Relaxed crystal structures

Yb2Be2NiSi2O10 (P21/c), relaxed in r2SCAN+U:
{"group": "P2_1/c", "cell": {"a": 4.677, "b": 7.387, "c": 9.866, "beta": 89.9}, "sites": [["Yb", "4e", -0.0005, 0.1062, 0.3271], ["Be", "4e", 0.4589, 0.0863, 0.8363], ["Ni", "2a", 0, 0, 0], ["Si", "4e", 0.5159, 0.2185, 0.577], ["O", "4e", 0.2055, 0.5895, 0.669], ["O", "4e", 0.2424, 0.5796, 0.9741], ["O", "4e", 0.3096, 0.2095, 0.9545], ["O", "4e", 0.3016, 0.6096, 0.3616], ["O", "4e", 0.3023, 0.1542, 0.698]]}

Sr3YbNiO6 (C2/c), relaxed in r2SCAN+U:
{"group": "C2/c", "cell": {"a": 9.111, "b": 9.689, "c": 6.863, "beta": 93.05}, "sites": [["Sr", "4e", 0, 0.1191, 0.25], ["Sr", "8f", 0.187, 0.433, 0.3794], ["Yb", "4e", 0, 0.7439, 0.25], ["Ni", "4c", 0.25, 0.25, 0], ["O", "8f", 0.0687, 0.3476, 0.0443], ["O", "8f", 0.1265, 0.0921, 0.914], ["O", "8f", 0.2246, 0.322, 0.7026]]}

YbNiO3 (P21/c), relaxed in r2SCAN+U:
{"group": "P2_1/n", "cell": {"a": 5.14, "b": 5.475, "c": 7.365, "beta": 90.06}, "sites": [["Yb", "4e", 0.9779, 0.0751, 0.2509], ["Ni", "2b", 0.5, 0, 0], ["Ni", "2c", 0.5, 0, 0.5], ["O", "4e", 0.1105, 0.4645, 0.2439], ["O", "4e", 0.6993, 0.3101, 0.0542], ["O", "4e", 0.1857, 0.2036, 0.9429]]}

Yb2Ni2O7 (Fd-3m), relaxed in r2SCAN+U:
{"group": "Fd-3m", "origin": 2, "cell": {"a": 9.712}, "sites": [["Yb", "16d", 0.5, 0.5, 0.5], ["Ni", "16c", 0, 0, 0], ["O", "48f", 0.3304, 0.125, 0.125], ["O", "8b", 0.375, 0.375, 0.375]]}

KYb2NiO5 (P21), relaxed in r2SCAN+U:
{"group": "P2_1", "cell": {"a": 5.526, "b": 6.396, "c": 6.363, "beta": 90.9}, "sites": [["K", "2a", 0.0001, 0, 0.2478], ["Yb", "2a", 0.4981, 0.8228, 0.9319], ["Yb", "2a", 0.4992, 0.6656, 0.4316], ["Ni", "2a", 0.0001, 0.5007, 0.2534], ["O", "2a", 0.2333, 0.1388, 0.8848], ["O", "2a", 0.2339, 0.3645, 0.3932], ["O", "2a", 0.2578, 0.6293, 0.1241], ["O", "2a", 0.2584, 0.8715, 0.6181], ["O", "2a", 0.4994, 0.0051, 0.2457]]}

LiNd3YbNiO8 (C2), relaxed in r2SCAN+U:
{"group": "C2", "cell": {"a": 5.542, "b": 11.991, "c": 5.553, "beta": 91.53}, "sites": [["Li", "2a", 0, 0, 0], ["Nd", "2a", 0, 0.3631, 0], ["Nd", "2a", 0, 0.6583, 0], ["Nd", "2b", 0, 0.1556, 0.5], ["Yb", "2b", 0, 0.8553, 0.5], ["Ni", "2b", 0, 0.505, 0.5], ["O", "4c", 0.2245, 0.5087, 0.7424], ["O", "4c", 0.2407, 0.766, 0.2539], ["O", "4c", 0.2471, 0.0036, 0.7242], ["O", "4c", 0.248, 0.7583, 0.745]]}

Yb6Ni3Al7O24 (I-43d), relaxed in r2SCAN+U:
{"group": "I-43d", "cell": {"a": 11.982}, "sites": [["Yb", "24d", 0.1249, 0, 0.25], ["Al", "16c", 0.001, 0.001, 0.001], ["Ni", "12a", 0.375, 0, 0.25], ["Al", "12b", 0.875, 0, 0.25], ["O", "48e", 0.9694, 0.0506, 0.1488], ["O", "48e", 0.0255, 0.9448, 0.8526]]}

Yb6Ni3Al7O24 (I-43d), relaxed in r2SCAN:
{"group": "I-43d", "cell": {"a": 11.979}, "sites": [["Yb", "24d", 0.1251, 0, 0.25], ["Al", "16c", 0.0012, 0.0012, 0.0012], ["Ni", "12a", 0.375, 0, 0.25], ["Al", "12b", 0.875, 0, 0.25], ["O", "48e", 0.9695, 0.0508, 0.1489], ["O", "48e", 0.0256, 0.9449, 0.8527]]}

BaYb2NiO5 (Immm), relaxed in r2SCAN+U:
{"group": "Immm", "cell": {"a": 3.748, "b": 5.689, "c": 11.19}, "sites": [["Ba", "2c", 0.5, 0.5, 0], ["Yb", "4j", 0.5, 0, 0.2032], ["Ni", "2a", 0, 0, 0], ["O", "8l", 0, 0.2395, 0.1501], ["O", "2b", 0.5, 0, 0]]}

BaYb2NiO5 (Immm), relaxed in HSE06:
{"group": "Immm", "cell": {"a": 3.743, "b": 5.689, "c": 11.202}, "sites": [["Ba", "2c", 0.5, 0.5, 0], ["Yb", "4j", 0.5, 0, 0.203], ["Ni", "2a", 0, 0, 0], ["O", "8l", 0, 0.2396, 0.1507], ["O", "2b", 0.5, 0, 0]]}

Yb6Ni3Al7O24 (R-3c), relaxed in r2SCAN+U:
{"group": "R-3c", "cell": {"a": 16.905, "c": 10.394}, "sites": [["Yb", "18e", 0.1248, 0, 0.25], ["Yb", "18e", 0.6261, 0, 0.25], ["Al", "6b", 0, 0, 0], ["Ni", "18d", 0.5, 0, 0], ["Al", "36f", 0.8354, 0.0431, 0.4188], ["O", "36f", 0.0881, 0.0913, 0.1131], ["O", "36f", 0.8455, 0.2722, 0.7494], ["O", "36f", 0.2793, 0.0358, 0.6201], ["O", "36f", 0.7794, 0.5906, 0.5031]]}

Yb6Ni3Al7O24 (I41/a), relaxed in r2SCAN+U:
{"group": "I4_1/a", "origin": 2, "cell": {"a": 11.91, "c": 12.094}, "sites": [["Yb", "16f", 0.1245, 0.0015, 0.7481], ["Yb", "8e", 0, 0.25, 0.8705], ["Ni", "8c", 0, 0, 0], ["Al", "8d", 0, 0, 0.5], ["Ni", "4a", 0, 0.25, 0.125], ["Al", "4b", 0, 0.25, 0.625], ["Al", "16f", 0.3753, -0.0004, 0.7544], ["O", "16f", 0.971, 0.0572, 0.8397], ["O", "16f", 0.1502, 0.9682, 0.9459], ["O", "16f", 0.0536, 0.1477, 0.0235], ["O", "16f", 0.4696, 0.4457, 0.1467], ["O", "16f", 0.6503, 0.5281, 0.0535], ["O", "16f", 0.5501, 0.3525, 0.9673]]}

Yb6Ni3Al7O24 (C2/c), relaxed in r2SCAN+U:
{"group": "I2/a", "cell": {"a": 11.88, "b": 12.053, "c": 11.981, "beta": 89.92}, "sites": [["Yb", "8f", 0, 0.7482, 0.1243], ["Yb", "8f", 0.3746, 0, 0.7522], ["Yb", "4e", 0.25, 0.8717, 0], ["Yb", "4e", 0.25, 0.3777, 0], ["Ni", "4a", 0, 0, 0], ["Ni", "4b", 0, 0.5, 0], ["Ni", "4d", 0.25, 0.25, 0.75], ["Al", "4c", 0.25, 0.75, 0.75], ["Al", "4e", 0.25, 0.1258, 0], ["Al", "4e", 0.25, 0.6258, 0], ["Al", "8f", 0.0003, 0.756, 0.3746], ["Al", "8f", 0.6255, 0.0057, 0.7538], ["O", "8f", 0.0568, 0.839, 0.9698], ["O", "8f", 0.9683, 0.9468, 0.1461], ["O", "8f", 0.1516, 0.0287, 0.0535], ["O", "8f", 0.4456, 0.1459, 0.4703], ["O", "8f", 0.5267, 0.0611, 0.6615], ["O", "8f", 0.3517, 0.9683, 0.552], ["O", "8f", 0.2198, 0.0902, 0.6942], ["O", "8f", 0.3964, 0.201, 0.7832], ["O", "8f", 0.305, 0.2777, 0.5968], ["O", "8f", 0.7208, 0.3961, 0.306], ["O", "8f", 0.9012, 0.3048, 0.2231], ["O", "8f", 0.7996, 0.2169, 0.3973]]}
